Relaxed structures: GaP/GaAs0.125P0.875 on GaP(110)

Each layer is strained to the substrate's lattice, and an alloy is one quasirandom cell.

A superlattice of the two layers (As4Ga64P60), relaxed in r2SCAN:
128
Lattice="7.6863 0 0 0 10.87 0 0 0 30.8604" pbc="T T T"
P 1.92 4.073 0.971
P 5.766 4.073 0.953
Ga 3.844 5.43 0.958
Ga 7.685 5.435 0.951
P 1.921 9.511 0.955
P 5.765 9.511 0.968
Ga 3.846 10.866 0.96
Ga 7.683 10.867 0.972
P 0 1.359 2.888
P 3.843 1.358 2.88
Ga 1.921 2.718 2.892
Ga 5.765 2.717 2.879
P 0.001 6.79 2.877
P 3.842 6.79 2.879
Ga 5.764 8.147 2.882
Ga 1.922 8.151 2.877
P 1.921 4.077 4.81
P 5.764 4.075 4.802
Ga 0 5.434 4.802
Ga 3.843 5.434 4.803
P 1.922 9.509 4.801
P 5.764 9.508 4.803
Ga 0 10.868 4.805
Ga 3.843 10.869 4.802
P -0.001 1.358 6.725
P 3.843 1.357 6.725
Ga 1.921 2.716 6.728
Ga 5.764 2.717 6.725
P 0 6.793 6.725
P 3.843 6.793 6.725
Ga 1.922 8.152 6.725
Ga 5.764 8.151 6.726
P 1.922 4.076 8.647
P 5.764 4.076 8.647
Ga 0 5.435 8.648
Ga 3.843 5.435 8.647
P 1.922 9.509 8.647
P 5.764 9.51 8.648
Ga 0 10.868 8.644
Ga 3.843 10.869 8.647
P 0 1.358 10.562
P 3.843 1.357 10.57
Ga 1.921 2.715 10.566
Ga 5.765 2.716 10.57
P 0 6.792 10.572
P 3.843 6.792 10.57
Ga 1.922 8.152 10.571
Ga 5.764 8.151 10.57
Ga 0 0.001 12.482
Ga 3.843 0 12.495
P 1.92 4.073 12.486
P 5.765 4.073 12.494
Ga 0 5.433 12.494
Ga 3.843 5.429 12.489
P 1.921 9.511 12.493
P 5.765 9.511 12.491
P 0 1.359 14.401
P 3.843 1.359 14.418
Ga 1.922 2.719 14.409
Ga 5.764 2.718 14.42
P 0.001 6.79 14.419
P 3.842 6.79 14.406
Ga 1.924 8.148 14.414
Ga 5.762 8.143 14.407
P 1.929 4.091 16.323
P 5.757 4.089 16.342
Ga 3.845 5.454 16.338
P 1.93 9.498 16.339
P 5.756 9.495 16.326
Ga 7.681 10.828 16.287
Ga 3.848 10.866 16.339
Ga 7.684 5.441 16.351
Ga 1.964 2.72 18.222
P 3.852 1.344 18.271
As 7.678 1.342 18.265
Ga 5.723 2.758 18.279
P 3.85 6.808 18.273
P 7.678 6.807 18.275
Ga 1.921 8.158 18.282
Ga 5.765 8.17 18.272
Ga 3.843 0.004 20.216
As 1.927 4.083 20.213
P 5.758 4.086 20.223
Ga 3.884 5.485 20.22
Ga 7.644 5.476 20.215
P 1.929 9.5 20.223
P 5.757 9.501 20.221
Ga 0.001 10.837 20.255
Ga 1.929 8.147 22.15
P 3.851 1.346 22.156
P 7.678 1.346 22.157
Ga 1.923 2.684 22.188
Ga 5.762 2.721 22.152
P 3.85 6.803 22.156
P 7.68 6.804 22.156
Ga 5.758 8.156 22.155
Ga 7.68 10.828 24.046
P 1.929 4.086 24.075
P 5.759 4.086 24.077
Ga 3.846 5.449 24.077
Ga 7.684 5.44 24.083
P 1.929 9.499 24.077
P 5.757 9.498 24.077
Ga 3.851 10.863 24.081
P 3.853 1.345 26.011
As 7.68 1.344 26.022
Ga 1.966 2.722 25.978
Ga 5.724 2.758 26.017
P 3.85 6.805 26.011
P 7.68 6.804 26.009
Ga 1.921 8.157 26.018
Ga 5.765 8.166 26.012
Ga 3.843 0.003 27.954
As 1.929 4.085 27.968
P 5.757 4.089 27.959
Ga 3.885 5.49 27.962
Ga 7.645 5.477 27.951
P 1.931 9.498 27.96
P 5.757 9.499 27.962
Ga 0.001 10.834 28.009
P 3.851 1.344 29.893
P 7.677 1.345 29.912
Ga 1.923 2.682 29.94
Ga 5.763 2.721 29.886
P 3.852 6.805 29.905
P 7.679 6.806 29.892
Ga 1.927 8.15 29.89
Ga 5.76 8.164 29.903
